Relaxed structures: Pm-3m KMgF3(100) on R-3m Ba3V2O8(01-12)

6 cells of KMgF3(100) on 2 of Ba3V2O8(01-12), with [010] along [01-1-1]; the film is strained by −0.8% and −2.9% in the plane and +1.4% along its normal. The learned potential PET-MAD placed the film on the substrate, for up to three pairs of terminations. DFT then relaxed up to 6 Å on each side of the interface, with the rest of the substrate held and the rest of the film rigid, and the same atoms of each slab alone.

The interface (24 Ba, 90 F, 30 K, 30 Mg, 64 O and 16 V atoms), relaxed in r2SCAN+rVV10:
254
Lattice="0 7.8337 0 -11.5015 0 0 0 0 51.2" pbc="T T F"
O -5.763 6.183 6.567
O -0.013 6.183 6.567
Ba -8.633 5.485 7.136
Ba -2.883 5.485 7.136
O -5.784 1.034 7.376
O -0.033 1.034 7.376
V -5.761 7.279 7.858
V -0.01 7.279 7.858
O -10.039 3.849 8.667
O -4.289 3.849 8.667
O -7.213 3.852 8.672
O -1.462 3.852 8.672
O -10.054 7.022 8.805
O -7.199 7.007 8.827
O -4.303 7.022 8.805
O -1.448 7.007 8.827
Ba -8.619 1.533 8.897
Ba -2.868 1.533 8.897
V -5.751 3.64 9.544
V 0 3.64 9.544
O -5.75 2.114 10.303
O 0.001 2.114 10.303
Ba -8.625 5.387 10.652
Ba -2.874 5.387 10.652
O -5.751 4.824 10.791
O 0 4.824 10.791
O -8.628 0.279 11.223
O -2.877 0.279 11.223
Ba -5.75 7.557 11.381
Ba 0.001 7.557 11.381
O -8.625 3.012 11.721
O -2.874 3.012 11.721
V -8.626 1.482 12.446
V -2.875 1.482 12.446
O -10.025 5.928 13.14
O -7.227 5.928 13.14
O -4.274 5.928 13.14
O -1.476 5.928 13.14
Ba -5.751 3.612 13.283
Ba 0 3.612 13.283
O -10.025 1.297 13.425
O -7.227 1.297 13.425
O -4.274 1.297 13.425
O -1.476 1.297 13.425
V -8.626 5.742 14.119
V -2.875 5.742 14.119
O -8.626 4.199 14.841
O -2.875 4.199 14.841
Ba -5.751 7.494 15.132
Ba 0 7.494 15.132
O -8.626 6.955 15.335
O -2.875 6.955 15.335
O -5.751 2.38 15.741
O 0 2.38 15.741
Ba -8.626 1.841 15.944
Ba -2.875 1.841 15.944
O -5.751 5.136 16.235
O 0 5.136 16.235
V -5.751 3.593 16.957
V 0 3.593 16.957
O -10.102 0.205 17.651
O -7.15 0.205 17.651
O -4.352 0.205 17.651
O -1.399 0.205 17.651
Ba -8.626 5.723 17.793
Ba -2.875 5.723 17.793
O -10.102 3.407 17.936
O -7.15 3.407 17.936
O -4.352 3.407 17.936
O -1.399 3.407 17.936
V -5.751 0.019 18.63
V 0 0.019 18.63
O -11.487 6.304 19.313
O -5.788 6.315 19.339
Ba -8.592 1.732 19.64
Ba -2.914 1.801 19.653
O -5.764 1.225 19.842
O -11.451 1.224 19.88
O -2.783 4.487 20.229
O -8.735 4.506 20.294
Ba -0.003 3.97 20.419
Ba -5.835 3.959 20.535
O -2.769 7.228 20.563
O -8.822 7.237 20.902
V -2.841 5.75 21.384
V -8.706 5.668 21.569
O -7.482 2.163 22.016
O -4.309 2.277 22.104
O -4.327 5.601 22.2
Ba -11.424 7.817 22.225
Ba -5.822 0.011 22.265
O -1.538 2.186 22.345
O -7.204 5.494 22.361
O -1.433 5.575 22.358
O -10.126 5.408 22.5
V -3.036 1.973 23.195
O -10.022 2.103 23.245
V -8.305 1.956 23.51
O -3.206 0.388 23.794
Ba -0.36 4.01 24.046
O -7.844 0.392 24.058
Ba -5.489 4.62 24.282
O -3.1 3.155 24.428
O -7.645 3.104 24.575
F -5.386 7.168 25.303
Mg -3.34 7.357 25.683
F -1.366 7.099 25.858
Mg -7.354 7.367 25.913
F -3.506 5.357 26.128
F -7.135 5.337 26.278
F -11.049 5.145 26.383
F -9.209 7.175 26.438
Mg -3.336 3.208 26.466
F -5.303 3.279 26.488
F -1.387 3.334 26.516
F -3.384 1.237 26.585
F -11.132 1.305 26.582
Mg -7.302 3.205 26.568
Mg -11.091 7.173 26.593
F -7.143 1.264 26.716
F -9.186 3.252 26.844
Mg -11.027 3.195 26.922
K -5.284 1.259 28.532
F -3.361 3.329 28.478
K -9.035 5.316 28.529
K -5.299 5.302 28.465
K -1.595 5.283 28.545
F -11.166 7.126 28.526
K -9.046 1.211 28.581
K -1.591 1.251 28.587
F -7.17 3.352 28.554
F -7.158 7.139 28.59
F -3.41 7.144 28.589
F -11.182 3.315 28.735
F -9.156 7.189 30.546
F -11.069 1.3 30.569
F -7.232 1.319 30.575
F -3.401 1.323 30.561
F -9.149 3.264 30.563
Mg -7.224 3.281 30.572
F -5.309 3.272 30.557
Mg -3.406 3.278 30.576
F -1.499 3.264 30.624
F -11.069 5.238 30.611
F -7.239 5.229 30.616
F -3.397 5.222 30.586
Mg -11.076 7.18 30.598
Mg -7.218 7.184 30.572
F -5.312 7.192 30.635
Mg -3.411 7.183 30.575
F -1.487 7.192 30.591
Mg -11.073 3.274 30.652
K -9.152 1.314 32.599
K -5.318 1.314 32.599
K -1.485 1.314 32.599
F -11.069 3.272 32.599
F -7.235 3.272 32.599
F -3.401 3.272 32.599
K -9.152 5.231 32.599
K -5.318 5.231 32.599
K -1.485 5.231 32.599
F -11.069 7.189 32.599
F -7.235 7.189 32.599
F -3.401 7.189 32.599
F -11.069 1.314 34.601
F -7.235 1.314 34.601
F -3.401 1.314 34.601
Mg -11.069 3.272 34.601
F -9.152 3.272 34.601
Mg -7.235 3.272 34.601
F -5.318 3.272 34.601
Mg -3.401 3.272 34.601
F -1.485 3.272 34.601
F -11.069 5.231 34.601
F -7.235 5.231 34.601
F -3.401 5.231 34.601
Mg -11.069 7.189 34.601
F -9.152 7.189 34.601
Mg -7.235 7.189 34.601
F -5.318 7.189 34.601
Mg -3.401 7.189 34.601
F -1.485 7.189 34.601
K -9.152 1.314 36.603
K -5.318 1.314 36.603
K -1.485 1.314 36.603
F -11.069 3.272 36.603
F -7.235 3.272 36.603
F -3.401 3.272 36.603
K -9.152 5.231 36.603
K -5.318 5.231 36.603
K -1.485 5.231 36.603
F -11.069 7.189 36.603
F -7.235 7.189 36.603
F -3.401 7.189 36.603
F -11.069 1.314 38.605
F -7.235 1.314 38.605
F -3.401 1.314 38.605
Mg -11.069 3.272 38.605
F -9.152 3.272 38.605
Mg -7.235 3.272 38.605
F -5.318 3.272 38.605
Mg -3.401 3.272 38.605
F -1.485 3.272 38.605
F -11.069 5.231 38.605
F -7.235 5.231 38.605
F -3.401 5.231 38.605
Mg -11.069 7.189 38.605
F -9.152 7.189 38.605
Mg -7.235 7.189 38.605
F -5.318 7.189 38.605
Mg -3.401 7.189 38.605
F -1.485 7.189 38.605
K -9.155 1.31 40.604
K -5.321 1.31 40.604
K -1.487 1.31 40.604
F -11.071 3.272 40.611
F -7.237 3.272 40.611
F -3.403 3.272 40.611
K -9.155 5.227 40.604
K -5.321 5.227 40.604
K -1.487 5.227 40.604
F -11.071 7.189 40.611
F -7.237 7.189 40.611
F -3.403 7.189 40.611
F -11.071 1.313 42.611
F -7.237 1.313 42.611
F -3.403 1.313 42.611
Mg -11.072 3.272 42.624
F -9.155 3.272 42.61
Mg -7.238 3.272 42.624
F -5.321 3.272 42.61
Mg -3.404 3.272 42.624
F -1.487 3.272 42.61
F -11.071 5.23 42.611
F -7.237 5.23 42.611
F -3.403 5.23 42.611
Mg -11.072 7.189 42.624
F -9.155 7.189 42.61
Mg -7.238 7.189 42.624
F -5.321 7.189 42.61
Mg -3.404 7.189 42.624
F -1.487 7.189 42.61
K -9.153 1.312 44.57
K -5.319 1.312 44.57
K -1.486 1.312 44.57
F -11.072 3.272 44.626
F -7.239 3.272 44.626
F -3.405 3.272 44.626
K -9.153 5.229 44.57
K -5.319 5.229 44.57
K -1.486 5.229 44.57
F -11.072 7.189 44.626
F -7.239 7.189 44.626
F -3.405 7.189 44.626

The strained slab of Pm-3m KMgF3(100) alone (90 F, 30 K and 30 Mg atoms), relaxed in r2SCAN+rVV10:
150
Lattice="0 7.8337 0 -11.5015 0 0 0 0 32" pbc="T T F"
F -9.154 3.285 6.929
F -5.32 3.285 6.927
F -1.487 3.285 6.928
F -9.154 7.202 6.927
F -5.32 7.202 6.927
F -1.486 7.204 6.928
F -11.072 1.328 6.999
F -7.239 1.327 7.002
F -3.406 1.328 7.005
F -11.074 5.244 6.999
F -7.239 5.244 7
F -3.405 5.244 6.999
Mg -11.072 3.286 7.085
Mg -7.237 3.286 7.086
Mg -3.404 3.285 7.085
Mg -11.071 7.203 7.085
Mg -7.237 7.202 7.085
Mg -3.404 7.203 7.086
K -9.153 1.326 8.986
K -5.32 1.326 8.99
K -1.486 1.325 8.988
F -11.072 3.285 9.041
F -7.237 3.286 9.042
F -3.405 3.287 9.042
K -9.154 5.242 8.987
K -5.319 5.244 8.987
K -1.484 5.243 8.987
F -11.071 7.202 9.041
F -7.238 7.2 9.042
F -3.404 7.2 9.042
F -11.073 1.327 11.037
F -7.238 1.327 11.036
F -3.404 1.327 11.036
Mg -11.07 3.286 11.045
F -9.154 3.285 11.034
Mg -7.236 3.286 11.046
F -5.32 3.285 11.036
Mg -3.402 3.286 11.046
F -1.486 3.286 11.034
F -11.071 5.244 11.037
F -7.238 5.244 11.039
F -3.405 5.244 11.038
Mg -11.07 7.203 11.045
F -9.154 7.202 11.035
Mg -7.237 7.203 11.046
F -5.32 7.202 11.035
Mg -3.402 7.203 11.045
F -1.486 7.201 11.034
K -9.153 1.327 13.045
K -5.319 1.327 13.045
K -1.485 1.327 13.045
F -11.07 3.285 13.045
F -7.236 3.285 13.045
F -3.402 3.285 13.045
K -9.153 5.243 13.045
K -5.319 5.243 13.045
K -1.485 5.243 13.045
F -11.07 7.202 13.045
F -7.236 7.202 13.045
F -3.402 7.202 13.045
F -11.07 1.327 15.047
F -7.236 1.327 15.047
F -3.402 1.327 15.047
Mg -11.07 3.285 15.047
F -9.153 3.285 15.047
Mg -7.236 3.285 15.047
F -5.319 3.285 15.047
Mg -3.402 3.285 15.047
F -1.485 3.285 15.047
F -11.07 5.243 15.047
F -7.236 5.243 15.047
F -3.402 5.243 15.047
Mg -11.07 7.202 15.047
F -9.153 7.202 15.047
Mg -7.236 7.202 15.047
F -5.319 7.202 15.047
Mg -3.402 7.202 15.047
F -1.485 7.202 15.047
K -9.153 1.327 17.05
K -5.319 1.327 17.05
K -1.485 1.327 17.05
F -11.07 3.285 17.05
F -7.236 3.285 17.05
F -3.402 3.285 17.05
K -9.153 5.243 17.05
K -5.319 5.243 17.05
K -1.485 5.243 17.05
F -11.07 7.202 17.05
F -7.236 7.202 17.05
F -3.402 7.202 17.05
F -11.07 1.327 19.052
F -7.236 1.327 19.052
F -3.402 1.327 19.052
Mg -11.07 3.285 19.052
F -9.153 3.285 19.052
Mg -7.236 3.285 19.052
F -5.319 3.285 19.052
Mg -3.402 3.285 19.052
F -1.485 3.285 19.052
F -11.07 5.243 19.052
F -7.236 5.243 19.052
F -3.402 5.243 19.052
Mg -11.07 7.202 19.052
F -9.153 7.202 19.052
Mg -7.236 7.202 19.052
F -5.319 7.202 19.052
Mg -3.402 7.202 19.052
F -1.485 7.202 19.052
K -9.156 1.323 21.05
K -5.322 1.323 21.05
K -1.488 1.323 21.05
F -11.072 3.284 21.058
F -7.238 3.284 21.058
F -3.404 3.284 21.058
K -9.156 5.24 21.05
K -5.322 5.24 21.05
K -1.488 5.24 21.05
F -11.072 7.201 21.058
F -7.238 7.201 21.058
F -3.404 7.201 21.058
F -11.071 1.326 23.058
F -7.237 1.326 23.058
F -3.404 1.326 23.058
Mg -11.072 3.284 23.07
F -9.156 3.284 23.057
Mg -7.239 3.284 23.07
F -5.322 3.284 23.057
Mg -3.405 3.284 23.07
F -1.488 3.284 23.057
F -11.071 5.243 23.058
F -7.237 5.243 23.058
F -3.404 5.243 23.058
Mg -11.072 7.201 23.07
F -9.156 7.201 23.057
Mg -7.239 7.201 23.07
F -5.322 7.201 23.057
Mg -3.405 7.201 23.07
F -1.488 7.201 23.057
K -9.154 1.325 25.017
K -5.32 1.325 25.017
K -1.486 1.325 25.017
K -9.154 5.242 25.017
K -5.32 5.242 25.017
K -1.486 5.242 25.017
F -11.073 3.284 25.073
F -7.239 3.284 25.073
F -3.405 3.284 25.073
F -11.073 7.201 25.073
F -7.239 7.201 25.073
F -3.405 7.201 25.073

The interface (24 Ba, 90 F, 30 K, 30 Mg, 64 O and 16 V atoms), relaxed in r2SCAN+rVV10:
254
Lattice="0 7.8337 0 -11.5015 0 0 0 0 51.84" pbc="T T F"
O -5.763 6.183 6.769
O -0.013 6.183 6.769
Ba -8.633 5.485 7.338
Ba -2.883 5.485 7.338
O -5.784 1.034 7.578
O -0.033 1.034 7.578
V -5.761 7.279 8.06
V -0.01 7.279 8.06
O -10.039 3.849 8.869
O -4.289 3.849 8.869
O -7.213 3.852 8.874
O -1.462 3.852 8.874
O -10.054 7.022 9.007
O -7.199 7.007 9.029
O -4.303 7.022 9.007
O -1.448 7.007 9.029
Ba -8.619 1.533 9.099
Ba -2.868 1.533 9.099
V -5.751 3.64 9.746
V 0 3.64 9.746
O -5.75 2.114 10.505
O 0.001 2.114 10.505
Ba -8.625 5.387 10.854
Ba -2.874 5.387 10.854
O -5.751 4.824 10.993
O 0 4.824 10.993
O -8.628 0.279 11.425
O -2.877 0.279 11.425
Ba -5.75 7.557 11.583
Ba 0.001 7.557 11.583
O -8.625 3.012 11.922
O -2.874 3.012 11.922
V -8.626 1.482 12.648
V -2.875 1.482 12.648
O -10.025 5.928 13.342
O -7.227 5.928 13.342
O -4.274 5.928 13.342
O -1.476 5.928 13.342
Ba -5.751 3.612 13.484
Ba 0 3.612 13.484
O -10.025 1.297 13.627
O -7.227 1.297 13.627
O -4.274 1.297 13.627
O -1.476 1.297 13.627
V -8.626 5.742 14.321
V -2.875 5.742 14.321
O -8.626 4.199 15.043
O -2.875 4.199 15.043
Ba -5.751 7.494 15.334
Ba 0 7.494 15.334
O -8.626 6.955 15.537
O -2.875 6.955 15.537
O -5.751 2.38 15.943
O 0 2.38 15.943
Ba -8.626 1.841 16.146
Ba -2.875 1.841 16.146
O -5.751 5.136 16.437
O 0 5.136 16.437
V -5.751 3.593 17.159
V 0 3.593 17.159
O -10.102 0.205 17.853
O -7.15 0.205 17.853
O -4.352 0.205 17.853
O -1.399 0.205 17.853
Ba -8.626 5.723 17.995
Ba -2.875 5.723 17.995
O -10.102 3.407 18.138
O -7.15 3.407 18.138
O -4.352 3.407 18.138
O -1.399 3.407 18.138
V -5.751 0.019 18.832
V 0 0.019 18.832
O -11.5 6.316 19.542
O -5.775 6.331 19.579
Ba -8.612 1.74 19.883
Ba -2.902 1.78 19.86
O -5.747 1.242 20.026
O -11.442 1.224 20.064
O -8.731 4.488 20.5
O -2.904 4.495 20.463
Ba -0.011 3.973 20.624
Ba -5.8 3.939 20.682
O -2.787 7.219 20.909
O -8.64 7.202 21.094
V -2.878 5.705 21.679
V -8.665 5.638 21.785
O -7.405 2.253 22.232
O -1.471 2.312 22.29
Ba -5.913 7.774 22.348
Ba -0.086 7.792 22.401
O -4.31 2.165 22.485
O -7.183 5.386 22.598
O -1.436 5.467 22.578
O -4.34 5.555 22.564
O -10.113 5.44 22.698
O -10.076 1.982 23.314
V -2.811 1.987 23.343
V -8.348 1.928 23.66
O -2.567 0.451 23.972
O -7.782 0.417 24.163
Ba -0.175 3.925 24.254
Ba -5.487 3.995 24.282
O -2.793 3.201 24.539
O -7.915 3.095 24.799
K -2.797 7.11 26.636
F -0.677 4.848 26.735
F -4.904 4.876 26.731
K -6.799 7.029 26.809
F -4.811 1.098 26.898
F -0.755 1.107 26.913
K -2.8 2.899 27.044
F -8.593 5.006 27.037
K -10.374 6.962 26.971
F -8.604 1.001 27.118
K -10.261 2.913 27.122
K -6.811 2.896 27.161
F -2.804 4.974 28.707
Mg -0.884 4.948 28.844
Mg -4.731 4.958 28.826
F -4.732 6.896 28.81
F -0.88 6.893 28.813
Mg -4.729 1.015 28.888
F -2.803 0.993 28.878
Mg -0.88 1.022 28.901
F -4.705 2.996 28.93
F -0.897 2.995 28.934
F -6.639 1.021 29.031
F -10.482 4.938 28.987
F -6.634 4.934 28.971
Mg -8.554 4.967 28.987
F -10.479 1.027 29.062
Mg -8.559 1.005 29.055
F -8.562 2.987 29.073
F -8.56 6.902 29.053
F -4.691 1.011 30.927
F -0.926 1.009 30.933
K -2.81 2.986 30.931
F -4.673 4.961 30.902
F -0.941 4.961 30.906
K -2.809 6.899 30.901
F -8.551 1.024 31.003
K -10.498 2.996 30.973
K -6.612 2.996 30.967
F -8.554 4.947 30.978
K -10.497 6.89 30.965
K -6.612 6.889 30.951
F -10.473 1.026 32.954
Mg -8.557 1.026 32.954
F -6.64 1.026 32.954
Mg -4.723 1.026 32.954
F -2.806 1.026 32.954
Mg -0.889 1.026 32.954
F -8.557 2.985 32.954
F -4.723 2.985 32.954
F -0.889 2.985 32.954
F -10.473 4.943 32.954
Mg -8.557 4.943 32.954
F -6.64 4.943 32.954
Mg -4.723 4.943 32.954
F -2.806 4.943 32.954
Mg -0.889 4.943 32.954
F -8.557 6.902 32.954
F -4.723 6.902 32.954
F -0.889 6.902 32.954
F -8.557 1.026 34.956
F -4.723 1.026 34.956
F -0.889 1.026 34.956
K -10.473 2.985 34.956
K -6.64 2.985 34.956
K -2.806 2.985 34.956
F -8.557 4.943 34.956
F -4.723 4.943 34.956
F -0.889 4.943 34.956
K -10.473 6.902 34.956
K -6.64 6.902 34.956
K -2.806 6.902 34.956
F -10.473 1.026 36.958
Mg -8.557 1.026 36.958
F -6.64 1.026 36.958
Mg -4.723 1.026 36.958
F -2.806 1.026 36.958
Mg -0.889 1.026 36.958
F -8.557 2.985 36.958
F -4.723 2.985 36.958
F -0.889 2.985 36.958
F -10.473 4.943 36.958
Mg -8.557 4.943 36.958
F -6.64 4.943 36.958
Mg -4.723 4.943 36.958
F -2.806 4.943 36.958
Mg -0.889 4.943 36.958
F -8.557 6.902 36.958
F -4.723 6.902 36.958
F -0.889 6.902 36.958
F -8.557 1.026 38.96
F -4.723 1.026 38.96
F -0.889 1.026 38.96
K -10.473 2.985 38.96
K -6.64 2.985 38.96
K -2.806 2.985 38.96
F -8.557 4.943 38.96
F -4.723 4.943 38.96
F -0.889 4.943 38.96
K -10.473 6.902 38.96
K -6.64 6.902 38.96
K -2.806 6.902 38.96
F -10.474 1.026 40.97
Mg -8.556 1.029 40.96
F -6.64 1.026 40.97
Mg -4.722 1.029 40.96
F -2.806 1.026 40.97
Mg -0.888 1.029 40.96
F -8.559 2.986 40.967
F -4.726 2.986 40.967
F -0.892 2.986 40.967
F -10.474 4.943 40.97
Mg -8.556 4.946 40.96
F -6.64 4.943 40.97
Mg -4.722 4.946 40.96
F -2.806 4.943 40.97
Mg -0.888 4.946 40.96
F -8.559 6.902 40.967
F -4.726 6.902 40.967
F -0.892 6.902 40.967
F -8.559 1.027 42.961
F -4.725 1.027 42.961
F -0.891 1.027 42.961
K -10.475 2.984 43.012
K -6.641 2.984 43.012
K -2.808 2.984 43.012
F -8.559 4.944 42.961
F -4.725 4.944 42.961
F -0.891 4.944 42.961
K -10.475 6.901 43.012
K -6.641 6.901 43.012
K -2.808 6.901 43.012
Mg -8.559 1.027 44.917
Mg -4.725 1.027 44.917
Mg -0.891 1.027 44.917
Mg -8.559 4.944 44.917
Mg -4.725 4.944 44.917
Mg -0.891 4.944 44.917
F -8.564 2.985 44.995
F -4.73 2.985 44.995
F -0.896 2.985 44.995
F -8.564 6.902 44.995
F -4.73 6.902 44.995
F -0.896 6.902 44.995
F -10.475 1.026 45.075
F -6.641 1.026 45.075
F -2.807 1.026 45.075
F -10.475 4.943 45.075
F -6.641 4.943 45.075
F -2.807 4.943 45.075

The strained slab of Pm-3m KMgF3(100) alone (90 F, 30 K and 30 Mg atoms), relaxed in r2SCAN+rVV10:
150
Lattice="0 7.8337 0 -11.5015 0 0 0 0 32" pbc="T T F"
F -8.553 1.017 6.929
F -4.719 1.018 6.929
F -0.887 1.018 6.929
F -8.554 4.934 6.929
F -4.72 4.934 6.929
F -0.886 4.934 6.929
K -10.47 2.974 6.984
K -6.635 2.976 6.983
K -2.8 2.975 6.985
K -10.469 6.892 6.984
K -6.635 6.891 6.984
K -2.801 6.892 6.984
F -10.47 1.018 8.944
Mg -8.553 1.017 8.923
F -6.636 1.017 8.945
Mg -4.72 1.018 8.924
F -2.803 1.017 8.946
Mg -0.886 1.017 8.924
F -8.553 2.976 8.942
F -4.719 2.976 8.942
F -0.886 2.976 8.942
F -10.47 4.933 8.945
Mg -8.553 4.934 8.923
F -6.636 4.934 8.945
Mg -4.72 4.934 8.923
F -2.802 4.934 8.945
Mg -0.886 4.934 8.923
F -8.554 6.892 8.942
F -4.72 6.893 8.942
F -0.885 6.893 8.941
F -8.553 1.018 10.942
F -4.719 1.018 10.942
F -0.885 1.018 10.942
K -10.469 2.975 10.949
F -8.553 4.934 10.942
F -4.719 4.935 10.942
F -0.885 4.935 10.942
K -6.635 6.893 10.95
K -6.636 2.976 10.951
K -2.802 2.976 10.95
K -10.468 6.891 10.951
K -2.801 6.892 10.951
F -10.469 1.018 12.95
Mg -8.552 1.018 12.95
F -6.635 1.018 12.95
Mg -4.718 1.018 12.95
F -2.801 1.018 12.95
Mg -0.885 1.018 12.95
F -8.552 2.976 12.95
F -4.718 2.976 12.95
F -0.885 2.976 12.95
F -10.469 4.935 12.95
Mg -8.552 4.935 12.95
F -6.635 4.935 12.95
Mg -4.718 4.935 12.95
F -2.801 4.935 12.95
Mg -0.885 4.935 12.95
F -8.552 6.893 12.95
F -4.718 6.893 12.95
F -0.885 6.893 12.95
F -8.552 1.018 14.952
F -4.718 1.018 14.952
F -0.885 1.018 14.952
K -10.469 2.976 14.952
K -6.635 2.976 14.952
K -2.801 2.976 14.952
F -8.552 4.935 14.952
F -4.718 4.935 14.952
F -0.885 4.935 14.952
K -10.469 6.893 14.952
K -6.635 6.893 14.952
K -2.801 6.893 14.952
F -10.469 1.018 16.954
Mg -8.552 1.018 16.954
F -6.635 1.018 16.954
Mg -4.718 1.018 16.954
F -2.801 1.018 16.954
Mg -0.885 1.018 16.954
F -8.552 2.976 16.954
F -4.718 2.976 16.954
F -0.885 2.976 16.954
F -10.469 4.935 16.954
Mg -8.552 4.935 16.954
F -6.635 4.935 16.954
Mg -4.718 4.935 16.954
F -2.801 4.935 16.954
Mg -0.885 4.935 16.954
F -8.552 6.893 16.954
F -4.718 6.893 16.954
F -0.885 6.893 16.954
F -8.552 1.018 18.957
F -4.718 1.018 18.957
F -0.885 1.018 18.957
K -10.469 2.976 18.957
K -6.635 2.976 18.957
K -2.801 2.976 18.957
F -8.552 4.935 18.957
F -4.718 4.935 18.957
F -0.885 4.935 18.957
K -10.469 6.893 18.957
K -6.635 6.893 18.957
K -2.801 6.893 18.957
F -10.47 1.018 20.967
Mg -8.551 1.02 20.957
F -6.636 1.018 20.967
Mg -4.717 1.02 20.957
F -2.802 1.018 20.967
Mg -0.884 1.02 20.957
F -8.555 2.977 20.964
F -4.721 2.977 20.964
F -0.887 2.977 20.964
F -10.47 4.935 20.967
Mg -8.551 4.937 20.957
F -6.636 4.935 20.967
Mg -4.717 4.937 20.957
F -2.802 4.935 20.967
Mg -0.884 4.937 20.957
F -8.555 6.894 20.964
F -4.721 6.894 20.964
F -0.887 6.894 20.964
F -8.554 1.018 22.958
F -4.72 1.018 22.958
F -0.887 1.018 22.958
K -10.471 2.976 23.008
K -6.637 2.976 23.008
K -2.803 2.976 23.008
F -8.554 4.935 22.958
F -4.72 4.935 22.958
F -0.887 4.935 22.958
K -10.471 6.893 23.008
K -6.637 6.893 23.008
K -2.803 6.893 23.008
Mg -8.554 1.019 24.914
Mg -4.721 1.019 24.914
Mg -0.887 1.019 24.914
Mg -8.554 4.935 24.914
Mg -4.721 4.935 24.914
Mg -0.887 4.935 24.914
F -8.56 2.977 24.992
F -4.726 2.977 24.992
F -0.892 2.977 24.992
F -8.56 6.894 24.992
F -4.726 6.894 24.992
F -0.892 6.894 24.992
F -10.471 1.018 25.072
F -6.637 1.018 25.072
F -2.803 1.018 25.072
F -10.471 4.935 25.072
F -6.637 4.935 25.072
F -2.803 4.935 25.072
